Relaxed structures from a DFT study of K on Ga's site in GaN (P63mc)

They can include metastable forms and reference structures, such as a clean host or a free molecule. Learned potentials proposed many of the starting structures, and made any amorphous part.

A periodic cell (Ga77KN78, net moment 2 μB), relaxed in HSE06:
156
Lattice="11.1438 -2.7574 5.1846 -1.592 -8.2721 10.3692 6.3679 -5.5148 -10.3692" pbc="T T T"
N 7.974 -6.437 -8.423
Ga 6.374 -7.332 -7.809
N 6.377 -7.317 -5.859
N 9.556 -7.353 -5.825
N 12.738 -7.35 -5.826
N 4.77 -4.597 -5.809
Ga 6.422 -9.161 -5.306
Ga 4.779 -6.432 -5.198
Ga 7.974 -6.418 -5.192
Ga 11.149 -6.432 -5.186
N 6.796 -8.952 -3.393
N 9.61 -9.18 -3.236
N 12.746 -9.181 -3.24
N 15.921 -9.188 -3.245
N 4.782 -6.457 -3.232
N 8.006 -6.382 -3.237
N 11.154 -6.423 -3.232
N 3.193 -3.698 -3.225
N 6.371 -3.678 -3.236
K 4.776 -9.942 -2.717
Ga 8.076 -10.146 -2.561
Ga 11.181 -10.112 -2.59
Ga 14.336 -10.094 -2.622
Ga 15.914 -7.357 -2.58
Ga 9.574 -7.341 -2.59
Ga 12.741 -7.343 -2.595
Ga 6.424 -7.24 -2.558
Ga 4.786 -4.593 -2.594
Ga 7.98 -4.556 -2.588
N 14.323 -10.076 -0.672
N 6.367 -12.875 -0.635
N 7.966 -10.109 -0.63
N 11.147 -10.109 -0.636
N 3.182 -7.353 -0.636
N 6.373 -7.355 -0.631
N 9.553 -7.35 -0.638
N 12.73 -7.34 -0.641
N 4.78 -4.607 -0.642
N 7.959 -4.596 -0.639
N 11.141 -4.585 -0.634
N 3.193 -1.847 -0.639
N 4.775 -10.11 -0.312
Ga 14.273 -11.921 -0.123
Ga 4.773 -11.95 0.028
Ga 7.944 -11.955 0.002
Ga 11.124 -11.951 -0.011
Ga 9.555 -9.185 0.009
Ga 12.728 -9.171 -0.007
Ga 4.778 -6.442 0.013
Ga 7.965 -6.43 0.012
Ga 11.14 -6.421 0.002
Ga 14.325 -6.434 0.006
Ga 3.191 -3.679 -0.007
Ga 6.369 -3.68 -0.001
Ga 1.599 -0.92 -0.009
Ga 3.184 -9.198 0.055
Ga 6.365 -9.199 0.058
N 13.901 -11.709 1.79
N 11.083 -11.939 1.946
N 12.694 -9.139 1.948
N 1.594 -6.432 1.942
N 3.192 -3.678 1.944
N 9.551 -14.708 1.953
N 4.769 -11.987 1.999
N 7.942 -11.944 1.956
N 3.147 -9.173 2.008
N 6.394 -9.177 2.012
N 9.546 -9.185 1.958
N 4.773 -6.44 1.962
N 7.948 -6.446 1.959
N 11.128 -6.425 1.954
N 6.361 -3.682 1.952
N 9.512 -3.727 1.958
Ga 4.77 -10.117 2.543
Ga 6.362 -12.873 2.601
Ga 9.512 -12.873 2.593
Ga 12.618 -12.904 2.619
Ga 7.965 -10.11 2.611
Ga 11.126 -10.102 2.593
Ga 14.279 -9.994 2.622
Ga 6.366 -7.353 2.616
Ga 3.177 -7.348 2.612
Ga 9.545 -7.348 2.597
Ga 12.716 -7.314 2.599
Ga 1.607 -4.601 2.563
Ga 4.776 -4.601 2.589
Ga 7.943 -4.617 2.599
Ga 11.137 -4.585 2.586
Ga 3.187 -1.844 2.587
Ga 6.365 -1.848 2.589
N 14.323 -15.629 4.546
N 9.55 -12.869 4.544
N 12.731 -12.867 4.55
N 4.774 -10.112 4.528
N 11.143 -10.11 4.546
N 1.623 -4.606 4.509
N 4.784 -4.595 4.54
N 11.145 -4.595 4.546
N 6.377 -12.861 4.553
N 1.588 -10.116 4.56
N 7.971 -10.11 4.561
N 9.552 -7.35 4.552
N 3.186 -7.347 4.561
N 6.368 -7.346 4.567
N 12.733 -7.348 4.551
N 7.957 -4.603 4.554
Ga 12.745 -14.71 5.188
Ga 4.777 -11.942 5.171
Ga 7.965 -11.946 5.188
Ga 11.138 -11.949 5.189
Ga 3.189 -9.197 5.173
Ga 6.36 -9.199 5.166
Ga 9.554 -9.185 5.192
Ga 12.731 -9.19 5.184
Ga 1.59 -6.436 5.182
Ga 4.774 -6.429 5.186
Ga 7.962 -6.435 5.195
Ga 11.14 -6.428 5.187
Ga 3.201 -3.676 5.176
Ga 6.371 -3.673 5.177
Ga 9.552 -3.671 5.171
N 12.738 -14.702 7.143
N 7.974 -11.935 7.135
N 11.139 -11.949 7.135
N 3.191 -9.198 7.133
N 6.364 -9.198 7.119
N 9.559 -9.181 7.148
N 1.588 -6.436 7.139
N 4.769 -6.429 7.137
N 11.143 -6.431 7.15
N 7.961 -6.436 7.156
Ga 6.352 -7.367 7.745
Ga 9.554 -12.858 7.783
Ga 12.724 -12.867 7.797
Ga 1.611 -10.131 7.777
Ga 4.778 -10.111 7.772
Ga 7.958 -10.102 7.763
Ga 11.153 -10.113 7.768
Ga -0.012 -7.398 7.774
Ga 3.181 -7.366 7.771
Ga 9.556 -7.353 7.79
N 4.772 -10.115 9.728
N 7.938 -10.115 9.7
N 11.167 -10.119 9.703
N 3.172 -7.356 9.726
N 6.335 -7.366 9.692
N 9.553 -7.341 9.79
Ga 7.955 -11.942 10.381
Ga 11.147 -11.947 10.385
Ga 9.553 -9.258 10.372
Ga 3.184 -9.194 10.367
Ga 6.366 -9.196 10.36
N 9.551 -9.499 12.222
N 11.177 -12.006 12.33
N 6.365 -9.194 12.318
Ga 7.967 -10.151 12.955

A periodic cell (Ga77KN78, charge +1, net moment 1 μB), relaxed in HSE06:
156
Lattice="11.1438 -2.7574 5.1846 -1.592 -8.2721 10.3692 6.3679 -5.5148 -10.3692" pbc="T T T"
N 7.97 -6.432 -8.424
Ga 6.372 -7.335 -7.806
N 6.376 -7.32 -5.855
N 9.555 -7.353 -5.827
N 12.737 -7.351 -5.827
N 4.772 -4.595 -5.811
Ga 6.414 -9.165 -5.302
Ga 4.778 -6.433 -5.2
Ga 7.974 -6.421 -5.195
Ga 11.146 -6.434 -5.186
N 6.77 -8.965 -3.385
N 9.607 -9.179 -3.238
N 12.747 -9.181 -3.24
N 15.922 -9.184 -3.246
N 4.78 -6.452 -3.231
N 8.005 -6.383 -3.239
N 11.154 -6.422 -3.234
N 3.19 -3.696 -3.226
N 6.371 -3.678 -3.23
Ga 8.078 -10.148 -2.575
Ga 11.18 -10.113 -2.594
Ga 14.334 -10.096 -2.619
K 4.775 -9.928 -2.564
Ga 15.904 -7.36 -2.575
Ga 9.575 -7.341 -2.593
Ga 12.737 -7.346 -2.595
Ga 6.424 -7.234 -2.572
Ga 4.783 -4.588 -2.592
Ga 7.981 -4.556 -2.588
N 14.324 -10.079 -0.669
N 6.369 -12.876 -0.638
N 7.962 -10.112 -0.636
N 11.147 -10.11 -0.639
N 3.184 -7.356 -0.64
N 6.368 -7.357 -0.637
N 9.551 -7.351 -0.64
N 12.73 -7.341 -0.642
N 4.779 -4.609 -0.641
N 7.958 -4.595 -0.64
N 11.141 -4.587 -0.636
N 3.194 -1.847 -0.639
N 4.774 -10.114 -0.186
Ga 14.281 -11.925 -0.118
Ga 7.952 -11.96 0.005
Ga 11.126 -11.951 -0.012
Ga 9.567 -9.183 0.005
Ga 12.729 -9.172 -0.012
Ga 4.776 -6.433 0.017
Ga 7.973 -6.42 0.01
Ga 11.141 -6.421 0
Ga 14.324 -6.434 0.007
Ga 3.19 -3.679 -0.005
Ga 6.368 -3.678 0
Ga 1.603 -0.934 -0.009
Ga 4.772 -12.051 0.056
Ga 6.451 -9.15 0.088
N 13.925 -11.721 1.799
N 11.084 -11.938 1.945
N 12.691 -9.142 1.946
N 1.596 -6.436 1.942
N 3.19 -3.678 1.944
N 9.55 -14.709 1.953
N 4.769 -11.969 1.996
N 7.941 -11.943 1.956
N 3.161 -9.181 2.008
N 6.379 -9.185 2.011
N 9.54 -9.186 1.954
N 4.772 -6.441 1.962
N 7.945 -6.449 1.956
N 11.126 -6.427 1.952
N 6.361 -3.684 1.952
N 9.515 -3.724 1.956
Ga 6.37 -12.876 2.607
Ga 9.514 -12.877 2.592
Ga 12.615 -12.905 2.607
Ga 4.769 -10.117 2.606
Ga 7.971 -10.116 2.619
Ga 11.123 -10.101 2.592
Ga 14.277 -9.989 2.609
Ga 3.178 -7.338 2.62
Ga 6.363 -7.343 2.624
Ga 9.544 -7.348 2.596
Ga 12.714 -7.313 2.596
Ga 1.605 -4.6 2.566
Ga 4.774 -4.597 2.59
Ga 7.943 -4.615 2.596
Ga 11.136 -4.588 2.585
Ga 6.362 -1.85 2.588
Ga 3.186 -1.844 2.586
N 14.32 -15.63 4.544
N 9.547 -12.87 4.543
N 12.732 -12.869 4.545
N 11.142 -10.11 4.544
N 12.733 -7.347 4.548
N 1.62 -4.606 4.513
N 4.782 -4.597 4.54
N 11.144 -4.595 4.545
N 6.374 -12.859 4.552
N 1.59 -10.115 4.56
N 4.774 -10.112 4.551
N 7.968 -10.109 4.561
N 3.186 -7.35 4.561
N 6.367 -7.35 4.566
N 9.551 -7.351 4.55
N 7.953 -4.605 4.55
Ga 12.736 -14.717 5.191
Ga 4.776 -11.948 5.186
Ga 7.963 -11.945 5.191
Ga 11.124 -11.946 5.189
Ga 3.182 -9.193 5.188
Ga 6.366 -9.195 5.183
Ga 9.553 -9.184 5.194
Ga 12.721 -9.179 5.184
Ga 1.588 -6.436 5.183
Ga 4.773 -6.429 5.19
Ga 7.961 -6.437 5.196
Ga 11.138 -6.429 5.187
Ga 3.199 -3.676 5.172
Ga 6.368 -3.675 5.177
Ga 9.545 -3.686 5.171
Ga 14.24 -11.907 5.27
N 12.737 -14.701 7.142
N 7.974 -11.933 7.136
N 11.144 -11.948 7.134
N 3.19 -9.198 7.139
N 6.366 -9.197 7.129
N 9.559 -9.182 7.148
N 1.589 -6.439 7.141
N 4.77 -6.431 7.139
N 11.143 -6.431 7.149
N 7.962 -6.436 7.156
Ga 9.554 -12.859 7.783
Ga 12.715 -12.874 7.804
Ga 1.608 -10.13 7.777
Ga 4.779 -10.11 7.777
Ga 7.962 -10.101 7.772
Ga 11.15 -10.112 7.774
Ga -0.012 -7.398 7.763
Ga 3.183 -7.366 7.773
Ga 6.354 -7.364 7.751
Ga 9.555 -7.354 7.789
N 4.773 -10.114 9.731
N 7.943 -10.113 9.71
N 11.161 -10.117 9.711
N 3.172 -7.355 9.727
N 6.338 -7.364 9.699
N 9.553 -7.342 9.788
Ga 7.957 -11.942 10.378
Ga 11.144 -11.947 10.382
Ga 3.185 -9.195 10.368
Ga 6.367 -9.197 10.36
Ga 9.552 -9.244 10.385
N 9.551 -9.448 12.248
N 11.172 -12.002 12.328
N 6.363 -9.196 12.32
Ga 7.965 -10.151 12.944

A periodic cell (Ga77KN78, charge +2), relaxed in HSE06:
156
Lattice="11.1438 -2.7574 5.1846 -1.592 -8.2721 10.3692 6.3679 -5.5148 -10.3692" pbc="T T T"
N 7.971 -6.428 -8.363
Ga 6.364 -7.356 -7.76
N 6.366 -7.355 -5.817
N 9.559 -7.352 -5.806
N 12.735 -7.353 -5.82
N 4.779 -4.594 -5.809
Ga 6.368 -9.19 -5.181
Ga 9.553 -9.191 -5.18
Ga 4.777 -6.437 -5.183
Ga 7.957 -6.436 -5.188
Ga 11.144 -6.428 -5.175
N 6.368 -9.192 -3.229
N 9.562 -9.185 -3.234
N 12.737 -9.197 -3.235
N 15.902 -9.182 -3.183
N 4.776 -6.437 -3.23
N 7.954 -6.438 -3.24
N 11.15 -6.428 -3.212
N 3.177 -3.674 -3.23
N 6.363 -3.672 -3.232
Ga 4.782 -10.101 -2.59
Ga 7.973 -10.079 -2.592
Ga 11.145 -10.108 -2.593
Ga 14.313 -10.119 -2.57
Ga 6.368 -7.354 -2.594
Ga 9.543 -7.353 -2.617
Ga 12.752 -7.362 -2.614
Ga 15.919 -7.338 -2.569
Ga 4.789 -4.607 -2.594
Ga 7.947 -4.606 -2.618
N 9.529 -7.366 -0.666
N 12.759 -7.369 -0.664
N 7.932 -4.607 -0.667
N 6.367 -12.868 -0.632
N 4.777 -10.12 -0.639
N 7.954 -10.113 -0.641
N 11.142 -10.108 -0.639
N 14.33 -10.118 -0.628
N 3.189 -7.357 -0.642
N 6.363 -7.356 -0.639
N 4.762 -4.596 -0.643
N 11.145 -4.594 -0.562
N 3.187 -1.839 -0.632
Ga 11.144 -6.492 -0.111
Ga 14.325 -11.954 0.006
Ga 4.777 -11.944 0.021
Ga 7.973 -11.939 0.008
Ga 11.142 -11.945 -0.001
Ga 3.189 -9.193 -0.003
Ga 6.366 -9.192 -0.001
Ga 9.545 -9.202 -0.011
Ga 12.74 -9.207 -0.007
Ga 4.774 -6.436 -0.002
Ga 7.951 -6.438 -0.017
Ga 14.332 -6.435 -0.01
Ga 3.184 -3.68 0.017
Ga 6.35 -3.676 -0.011
Ga 1.674 -0.873 0.081
N 11.141 -6.856 1.818
N 9.182 -3.467 1.818
N 3.19 -9.191 1.945
N 9.53 -9.238 1.947
N 12.75 -9.243 1.949
N 1.6 -6.431 1.948
N 7.958 -6.431 1.949
N 6.311 -3.666 1.945
N 9.542 -14.703 1.957
N 4.776 -11.953 1.964
N 7.951 -11.963 1.956
N 14.33 -11.966 1.958
N 11.129 -11.949 1.952
N 6.366 -9.194 1.952
N 4.772 -6.434 1.95
N 3.165 -3.671 1.96
Ga 6.365 -12.858 2.622
Ga 9.545 -12.868 2.6
Ga 12.718 -12.838 2.598
Ga 4.775 -10.11 2.591
Ga 7.936 -10.138 2.597
Ga 11.138 -10.125 2.594
Ga 14.35 -10.138 2.593
Ga 3.185 -7.358 2.589
Ga 6.347 -7.364 2.59
Ga 9.464 -7.44 2.614
Ga 12.815 -7.444 2.617
Ga 1.596 -4.604 2.614
Ga 4.739 -4.603 2.596
Ga 7.835 -4.622 2.615
K 11.144 -4.593 2.562
Ga 3.194 -1.843 2.621
Ga 6.349 -1.829 2.596
N 14.33 -15.624 4.549
N 12.733 -12.861 4.55
N 1.619 -10.122 4.518
N 4.784 -10.11 4.54
N 7.958 -10.116 4.548
N 11.145 -10.109 4.548
N 3.186 -7.353 4.543
N 9.546 -7.352 4.546
N 12.735 -7.354 4.549
N 6.372 -7.35 4.541
N 4.771 -4.599 4.544
N 7.956 -4.597 4.548
N 6.369 -12.864 4.565
N 9.552 -12.866 4.555
N 1.595 -4.59 4.555
N 11.143 -4.596 4.967
Ga 12.723 -14.693 5.184
Ga 7.962 -11.952 5.196
Ga 4.776 -11.943 5.187
Ga 11.14 -11.948 5.19
Ga 3.203 -9.189 5.172
Ga 6.369 -9.189 5.178
Ga 9.547 -9.207 5.183
Ga 12.745 -9.212 5.187
Ga 1.605 -6.423 5.177
Ga 4.777 -6.435 5.184
Ga 7.951 -6.438 5.202
Ga 6.346 -3.674 5.189
Ga 11.14 -6.53 5.261
Ga 9.468 -3.63 5.262
N 0.37 -8.982 7.004
N 12.743 -14.708 7.128
N 3.237 -9.18 7.13
N 6.38 -9.182 7.129
N 9.555 -9.184 7.127
N 1.629 -6.396 7.132
N 4.785 -6.427 7.135
N 7.963 -6.432 7.145
N 7.963 -11.949 7.159
N 11.144 -11.946 7.154
N 11.138 -6.454 7.185
Ga 9.555 -12.865 7.776
Ga 12.751 -12.871 7.752
Ga 1.715 -10.136 7.804
Ga 4.814 -10.111 7.777
Ga 7.966 -10.094 7.754
Ga 11.148 -10.093 7.754
Ga 9.536 -7.361 7.801
Ga 3.205 -7.341 7.777
Ga 6.368 -7.348 7.777
Ga 0.042 -7.24 7.805
N 4.78 -10.11 9.73
N 7.959 -10.083 9.704
N 11.149 -10.082 9.703
N 3.183 -7.353 9.73
N 9.549 -7.354 9.745
N 6.364 -7.345 9.728
Ga 7.907 -11.92 10.257
Ga 11.198 -11.919 10.259
Ga 3.202 -9.183 10.379
Ga 6.362 -9.175 10.361
Ga 9.555 -9.189 10.36
N 6.332 -9.155 12.318
N 9.555 -9.204 12.324
Ga 7.922 -9.996 12.986

A periodic cell (Ga77KN78, charge -1, net moment 1 μB), relaxed in HSE06:
156
Lattice="11.1438 -2.7574 5.1846 -1.592 -8.2721 10.3692 6.3679 -5.5148 -10.3692" pbc="T T T"
N 7.993 -6.418 -8.349
Ga 6.358 -7.36 -7.847
N 6.366 -7.355 -5.849
N 9.563 -7.353 -5.807
N 12.734 -7.352 -5.826
N 4.78 -4.589 -5.81
Ga 6.365 -9.184 -5.199
Ga 9.556 -9.189 -5.18
Ga 4.781 -6.44 -5.202
Ga 7.951 -6.442 -5.207
Ga 11.151 -6.429 -5.18
N 7.955 -6.439 -3.254
N 6.369 -9.191 -3.236
N 9.565 -9.177 -3.233
N 12.728 -9.192 -3.238
N 15.875 -9.169 -3.176
N 4.785 -6.437 -3.239
N 11.15 -6.423 -3.226
N 3.18 -3.675 -3.231
N 6.366 -3.673 -3.232
Ga 4.779 -10.119 -2.596
Ga 7.978 -10.068 -2.588
Ga 11.147 -10.1 -2.587
Ga 14.313 -10.11 -2.576
Ga 6.371 -7.352 -2.597
Ga 12.745 -7.356 -2.607
Ga 9.549 -7.342 -2.609
Ga 15.91 -7.347 -2.578
Ga 4.777 -4.605 -2.595
Ga 7.953 -4.608 -2.609
N 9.528 -7.359 -0.676
N 12.762 -7.364 -0.672
N 7.934 -4.612 -0.677
N 6.373 -12.872 -0.635
N 4.78 -10.121 -0.641
N 7.958 -10.11 -0.639
N 11.141 -10.101 -0.635
N 14.323 -10.119 -0.626
N 3.194 -7.36 -0.639
N 6.363 -7.358 -0.642
N 4.767 -4.596 -0.643
N 11.153 -4.588 -0.589
N 3.19 -1.835 -0.634
Ga 4.767 -11.962 0.002
Ga 14.323 -11.952 0.008
Ga 7.963 -11.946 0.009
Ga 11.144 -11.939 0.004
Ga 3.191 -9.194 -0.008
Ga 6.367 -9.193 -0.001
Ga 9.548 -9.181 0.013
Ga 12.738 -9.188 0.014
Ga 11.143 -6.491 -0.005
Ga 4.778 -6.434 -0.001
Ga 7.96 -6.433 -0.004
Ga 14.325 -6.436 -0.006
Ga 3.171 -3.683 0.002
Ga 6.366 -3.684 0.01
Ga 1.592 -0.923 0.068
N 11.141 -6.794 1.832
N 9.228 -3.497 1.829
N 3.191 -9.194 1.944
N 1.605 -6.438 1.945
N 7.95 -6.435 1.949
N 9.549 -14.701 1.958
N 4.773 -11.955 1.958
N 7.947 -11.963 1.957
N 14.338 -11.967 1.96
N 11.127 -11.934 1.955
N 12.775 -9.258 1.96
N 6.359 -9.195 1.953
N 9.506 -9.246 1.957
N 4.769 -6.439 1.954
N 3.156 -3.673 1.957
N 6.285 -3.678 1.955
K 11.289 -4.503 2.524
Ga 6.365 -12.866 2.616
Ga 9.548 -12.865 2.593
Ga 12.717 -12.834 2.599
Ga 4.776 -10.116 2.586
Ga 7.94 -10.132 2.596
Ga 11.134 -10.097 2.583
Ga 14.353 -10.135 2.592
Ga 3.186 -7.36 2.587
Ga 6.37 -7.351 2.587
Ga 9.547 -7.386 2.577
Ga 12.724 -7.41 2.584
Ga 1.584 -4.604 2.604
Ga 4.738 -4.6 2.593
Ga 7.917 -4.575 2.579
Ga 3.195 -1.84 2.613
Ga 6.368 -1.841 2.581
N 14.323 -15.623 4.545
N 9.552 -12.865 4.548
N 1.629 -10.121 4.506
N 4.787 -10.111 4.539
N 11.144 -10.107 4.545
N 3.188 -7.354 4.546
N 6.368 -7.352 4.544
N 9.545 -7.356 4.543
N 12.734 -7.359 4.546
N 4.767 -4.6 4.548
N 7.949 -4.594 4.546
N 6.368 -12.86 4.565
N 12.732 -12.856 4.554
N 7.956 -10.119 4.55
N 1.6 -4.59 4.556
N 11.142 -4.597 4.935
Ga 12.737 -14.706 5.171
Ga 7.963 -11.951 5.195
Ga 4.776 -11.944 5.189
Ga 11.139 -11.942 5.187
Ga 3.204 -9.192 5.175
Ga 6.374 -9.188 5.179
Ga 9.548 -9.185 5.17
Ga 12.743 -9.192 5.174
Ga 1.604 -6.42 5.179
Ga 4.782 -6.432 5.184
Ga 7.966 -6.427 5.179
Ga 11.136 -6.442 5.222
Ga 6.366 -3.68 5.177
Ga 9.541 -3.679 5.223
N 0.466 -8.93 6.958
N 12.737 -14.703 7.122
N 7.963 -11.954 7.148
N 11.141 -11.945 7.147
N 3.261 -9.179 7.133
N 6.387 -9.184 7.13
N 9.551 -9.191 7.122
N 1.642 -6.378 7.135
N 4.789 -6.424 7.139
N 7.96 -6.432 7.141
N 11.133 -6.484 7.191
Ga 12.748 -12.874 7.744
Ga 11.147 -10.09 7.745
Ga 9.551 -12.867 7.802
Ga 1.725 -10.138 7.802
Ga 4.825 -10.115 7.788
Ga 7.971 -10.106 7.764
Ga 9.54 -7.363 7.792
Ga 3.209 -7.341 7.78
Ga 6.376 -7.348 7.778
Ga 0.049 -7.236 7.802
N 4.785 -10.112 9.737
N 7.963 -10.083 9.699
N 11.154 -10.073 9.691
N 3.186 -7.352 9.732
N 9.545 -7.356 9.746
N 6.362 -7.347 9.73
Ga 11.193 -11.921 10.243
Ga 7.903 -11.922 10.363
Ga 3.194 -9.189 10.381
Ga 6.374 -9.185 10.383
Ga 9.55 -9.196 10.364
N 9.557 -9.209 12.323
N 6.329 -9.121 12.328
Ga 7.903 -10.092 12.952

A periodic cell (Ga77KN78, charge +2), relaxed in HSE06:
156
Lattice="11.1438 -2.7574 5.1846 -1.592 -8.2721 10.3692 6.3679 -5.5148 -10.3692" pbc="T T T"
N 7.968 -6.427 -8.422
Ga 6.372 -7.331 -7.8
N 6.373 -7.321 -5.851
N 9.554 -7.35 -5.827
N 12.739 -7.346 -5.829
N 4.773 -4.593 -5.809
Ga 6.421 -9.158 -5.296
Ga 4.778 -6.428 -5.194
Ga 7.973 -6.419 -5.192
Ga 11.144 -6.431 -5.186
N 6.736 -8.978 -3.366
N 9.604 -9.176 -3.24
N 12.747 -9.178 -3.241
N 15.923 -9.18 -3.242
N 4.779 -6.443 -3.23
N 7.996 -6.393 -3.237
N 11.153 -6.423 -3.234
N 3.186 -3.69 -3.228
N 6.368 -3.673 -3.229
K 4.775 -10.108 -2.622
Ga 8.082 -10.132 -2.566
Ga 11.181 -10.107 -2.593
Ga 14.333 -10.091 -2.616
Ga 15.904 -7.357 -2.569
Ga 9.573 -7.338 -2.592
Ga 12.735 -7.345 -2.593
Ga 6.41 -7.236 -2.565
Ga 4.781 -4.583 -2.59
Ga 7.973 -4.561 -2.592
N 14.327 -10.079 -0.665
N 6.367 -12.865 -0.636
N 7.963 -10.108 -0.633
N 11.148 -10.106 -0.639
N 3.185 -7.348 -0.636
N 6.367 -7.35 -0.633
N 9.55 -7.349 -0.64
N 12.732 -7.341 -0.641
N 4.777 -4.601 -0.64
N 7.954 -4.594 -0.642
N 11.142 -4.589 -0.639
N 3.189 -1.839 -0.642
N 4.775 -10.108 -0.218
Ga 14.275 -11.916 -0.113
Ga 7.96 -11.948 0.017
Ga 11.126 -11.944 -0.012
Ga 9.57 -9.179 0.009
Ga 12.73 -9.171 -0.009
Ga 4.776 -6.425 0.02
Ga 7.972 -6.42 0.008
Ga 11.142 -6.426 -0.002
Ga 14.325 -6.435 0.006
Ga 3.189 -3.675 -0.003
Ga 6.365 -3.674 -0.002
Ga 9.545 -3.684 -0.011
Ga 1.601 -0.936 0.002
Ga 4.772 -12.041 0.076
Ga 6.449 -9.142 0.081
N 13.959 -11.735 1.817
N 9.548 -14.702 1.95
N 11.087 -11.934 1.945
N 12.699 -9.15 1.949
N 1.599 -6.432 1.943
N 3.19 -3.672 1.945
N 9.529 -3.72 1.946
N 4.769 -11.965 2
N 7.941 -11.939 1.959
N 3.166 -9.178 2.001
N 6.378 -9.182 2.005
N 9.541 -9.184 1.957
N 4.775 -6.434 1.963
N 7.95 -6.444 1.955
N 11.128 -6.43 1.952
N 6.366 -3.676 1.951
Ga 6.372 -12.873 2.614
Ga 9.515 -12.872 2.595
Ga 12.612 -12.89 2.615
Ga 4.771 -10.11 2.608
Ga 7.97 -10.111 2.62
Ga 11.125 -10.097 2.596
Ga 14.29 -9.992 2.616
Ga 3.183 -7.335 2.616
Ga 6.364 -7.339 2.622
Ga 9.545 -7.35 2.6
Ga 12.717 -7.32 2.598
Ga 1.607 -4.596 2.567
Ga 4.775 -4.591 2.59
Ga 7.935 -4.62 2.597
Ga 11.137 -4.607 2.594
Ga 3.185 -1.84 2.589
Ga 6.347 -1.845 2.59
N 14.322 -15.62 4.545
N 9.547 -12.867 4.543
N 12.732 -12.866 4.548
N 11.142 -10.107 4.549
N 12.733 -7.342 4.549
N 1.618 -4.603 4.517
N 4.784 -4.592 4.54
N 7.958 -4.597 4.548
N 11.144 -4.591 4.547
N 6.371 -12.858 4.555
N 1.594 -10.115 4.557
N 4.774 -10.108 4.552
N 7.966 -10.106 4.563
N 3.186 -7.348 4.56
N 6.369 -7.345 4.565
N 9.552 -7.348 4.555
Ga 12.726 -14.706 5.201
Ga 4.776 -11.944 5.187
Ga 7.961 -11.945 5.189
Ga 11.122 -11.943 5.188
Ga 3.185 -9.19 5.186
Ga 6.365 -9.19 5.181
Ga 9.552 -9.182 5.194
Ga 12.723 -9.174 5.184
Ga 1.596 -6.432 5.174
Ga 4.776 -6.424 5.186
Ga 7.961 -6.433 5.195
Ga 11.139 -6.43 5.19
Ga 3.202 -3.671 5.171
Ga 6.368 -3.67 5.178
Ga 9.546 -3.689 5.183
Ga 14.244 -11.898 5.261
N 12.738 -14.701 7.144
N 11.145 -11.951 7.134
N 7.97 -11.939 7.135
N 3.184 -9.19 7.139
N 6.362 -9.192 7.129
N 1.585 -6.428 7.139
N 4.771 -6.425 7.136
N 9.558 -9.182 7.157
N 7.963 -6.431 7.158
N 11.144 -6.428 7.154
Ga 9.553 -12.862 7.776
Ga 12.721 -12.873 7.799
Ga 1.614 -10.134 7.778
Ga 4.776 -10.108 7.775
Ga 7.951 -10.107 7.752
Ga 11.159 -10.116 7.755
Ga 0.08 -7.442 7.801
Ga 3.197 -7.36 7.774
Ga 6.355 -7.359 7.751
Ga 9.555 -7.346 7.776
N 4.771 -10.109 9.73
N 7.937 -10.119 9.703
N 11.167 -10.123 9.705
N 6.34 -7.361 9.702
N 3.17 -7.349 9.726
N 9.553 -7.348 9.807
Ga 9.552 -9.246 10.258
Ga 11.148 -11.961 10.362
Ga 3.182 -9.19 10.366
Ga 6.359 -9.192 10.352
N 9.549 -9.611 12.187
N 11.159 -11.997 12.318
N 6.366 -9.185 12.318
Ga 7.872 -10.195 12.983
